Relaxed surfaces of LiBO2 (Pnma)

Miller indices refer to the conventional cell with roughly a = 4.3 Å, b = 3.3 Å, c = 10.7 Å. A slab's termination, or an adsorbate's site, needn't be the most stable one. Unless it was free, the lattice is the bulk crystal's, which may come from another functional.

A (011) slab (16 B, 16 Li and 32 O atoms), relaxed in r2SCAN:
64
Lattice="4.3402 0 0 0 11.1737 0 0 0 24.9196" pbc="T T F"
Li 0.898 1.709 7.273
O 3.371 2.029 7.305
Li 1.272 7.296 7.273
O 3.139 7.616 7.305
O 1.549 3.492 7.415
O 0.621 9.079 7.415
B 2.945 3.262 7.455
B 3.565 8.849 7.455
O 3.72 4.398 7.68
O 2.79 9.985 7.68
B 0.765 4.566 7.812
B 1.406 10.153 7.812
O 0.968 0.13 8.305
O 1.202 5.716 8.305
Li 3.36 0.512 8.435
Li 3.151 6.099 8.435
Li 0.943 0.564 10.204
Li 1.227 6.15 10.204
O 3.359 0.956 10.347
O 3.152 6.543 10.347
B 2.928 2.168 10.655
O 1.537 2.378 10.682
B 3.582 7.755 10.655
O 0.633 7.964 10.682
O 3.707 3.278 10.965
B 0.758 3.471 11.045
O 2.803 8.865 10.965
B 1.412 9.058 11.045
O 1.192 4.655 11.449
O 0.979 10.242 11.449
Li 3.126 5.054 11.582
Li 3.384 10.641 11.582
Li 1.214 5.142 13.337
Li 0.956 10.729 13.337
O 3.149 5.542 13.47
O 3.362 11.129 13.47
B 2.928 1.139 13.875
B 3.582 6.725 13.875
O 1.537 1.332 13.954
O 0.633 6.919 13.954
O 3.707 2.232 14.237
O 2.804 7.819 14.237
B 0.758 2.442 14.264
B 1.412 8.029 14.264
O 1.188 3.654 14.573
O 0.982 9.241 14.573
Li 3.113 4.046 14.715
Li 3.397 9.633 14.715
Li 1.19 4.098 16.485
Li 0.98 9.684 16.485
O 3.138 4.48 16.614
O 3.372 10.067 16.614
B 2.935 0.044 17.107
B 3.576 5.631 17.107
O 1.55 0.212 17.239
O 0.62 5.799 17.239
O 3.719 1.118 17.505
B 0.775 1.348 17.464
O 2.791 6.705 17.505
B 1.395 6.935 17.464
O 1.201 2.581 17.614
Li 3.068 2.901 17.647
O 0.969 8.168 17.614
Li 3.442 8.488 17.647

A (010) slab (16 B, 16 Li and 32 O atoms), relaxed in r2SCAN:
64
Lattice="4.3402 0 0 0 10.6741 0 0 0 25.6237" pbc="T T F"
O 1.582 2.196 6.673
O 3.752 3.141 6.673
B 2.971 1.996 6.841
B 0.801 3.341 6.841
Li 0.931 0.478 7.228
O 3.395 0.794 7.169
O 1.225 4.543 7.169
Li 3.101 4.859 7.228
Li 1.203 5.65 8.705
O 3.151 6.075 8.698
B 3.584 7.327 8.697
O 0.633 7.535 8.699
O 2.803 8.476 8.699
B 1.414 8.684 8.697
O 0.981 9.936 8.698
Li 3.373 10.361 8.705
O 1.546 2.197 10.131
O 3.717 3.14 10.131
B 2.937 1.99 10.213
B 0.767 3.347 10.213
Li 0.955 0.321 10.351
O 3.365 0.746 10.367
O 1.195 4.591 10.367
Li 3.125 5.016 10.351
Li 1.214 5.649 11.991
O 3.146 6.075 11.983
B 3.578 7.326 12.045
B 1.408 8.685 12.045
O 0.976 9.936 11.983
Li 3.384 10.362 11.991
O 0.629 7.534 12.08
O 2.799 8.478 12.08
O 1.541 2.197 13.544
O 3.712 3.14 13.544
Li 0.956 0.312 13.633
O 3.364 0.738 13.641
B 2.932 1.989 13.579
B 0.762 3.348 13.579
O 1.194 4.599 13.641
Li 3.126 5.025 13.633
Li 1.215 5.658 15.272
O 3.145 6.083 15.257
O 0.975 9.928 15.257
Li 3.385 10.353 15.272
B 3.574 7.327 15.41
B 1.403 8.684 15.41
O 0.624 7.534 15.493
O 2.794 8.477 15.493
Li 0.967 0.313 16.919
O 3.359 0.738 16.926
B 2.927 1.99 16.927
O 1.537 2.198 16.925
O 3.707 3.139 16.925
B 0.757 3.347 16.927
O 1.189 4.599 16.926
Li 3.137 5.024 16.919
Li 1.239 5.815 18.395
Li 3.409 10.196 18.395
O 3.115 6.131 18.455
O 0.945 9.88 18.455
B 3.54 7.333 18.783
B 1.37 8.678 18.783
O 0.588 7.533 18.951
O 2.758 8.479 18.951
